Relaxed crystal structures

CsMnCl2F (R3m), relaxed in r2SCAN+rVV10:
{"group": "R3m", "cell": {"a": 7.066, "c": 25.932}, "sites": [["Cs", "3a", 0, 0, 0], ["Cs", "3a", 0, 0, 0.1924], ["Cs", "3a", 0, 0, 0.4325], ["Mn", "3a", 0, 0, 0.5985], ["Mn", "3a", 0, 0, 0.7159], ["Mn", "3a", 0, 0, 0.8238], ["Cl", "9b", 0.1661, 0.8339, 0.5437], ["Cl", "9b", 0.1698, 0.8302, 0.3243], ["F", "9b", 0.1293, 0.8707, 0.7698]]}

CsMn2CuAs2 (P4/nmm), relaxed in r2SCAN+rVV10:
{"group": "P4/nmm", "origin": 1, "cell": {"a": 4.236, "c": 14.724}, "sites": [["Cu", "2a", 0, 0, 0], ["As", "2c", 0, 0.5, 0.0919], ["Mn", "4f", 0, 0, 0.1906], ["As", "2c", 0, 0.5, 0.7119], ["Cs", "2c", 0, 0.5, 0.4086]]}

CsMn2Be2As3 (P4mm), relaxed in r2SCAN+rVV10:
{"group": "P4mm", "cell": {"a": 3.974, "c": 10.504}, "sites": [["Cs", "1a", 0, 0, 0], ["As", "1b", 0.5, 0.5, 0.2323], ["Be", "2c", 0.5, 0, 0.3424], ["As", "1a", 0, 0, 0.4764], ["Mn", "2c", 0.5, 0, 0.6333], ["As", "1b", 0.5, 0.5, 0.7743]]}

CsNaMn2As2 (P4/nmm), relaxed in r2SCAN+rVV10:
{"group": "P4/nmm", "origin": 1, "cell": {"a": 4.263, "c": 15.982}, "sites": [["Na", "2c", 0, 0.5, 0.9377], ["As", "2c", 0, 0.5, 0.1248], ["Mn", "4f", 0, 0, 0.2159], ["As", "2c", 0, 0.5, 0.6943], ["Cs", "2c", 0, 0.5, 0.4162]]}

CsMn2Be2As3 (Pmma), relaxed in r2SCAN+rVV10:
{"group": "Pmma", "cell": {"a": 5.684, "b": 10.413, "c": 5.651}, "sites": [["Cs", "2e", 0.25, 0, 0.2399], ["Mn", "4g", 0, 0.3571, 0], ["Be", "4h", 0, 0.3492, 0.5], ["As", "2f", 0.25, 0.5, 0.2816], ["As", "4k", 0.25, 0.2307, 0.7252]]}

CsMn2Be2As3 (R-3m), relaxed in r2SCAN+rVV10:
{"group": "R-3m", "cell": {"a": 3.926, "c": 37.881}, "sites": [["As", "3a", 0, 0, 0], ["Cs", "3b", 0, 0, 0.5], ["Be", "6c", 0, 0, 0.0827], ["As", "6c", 0, 0, 0.2403], ["Mn", "6c", 0, 0, 0.305]]}
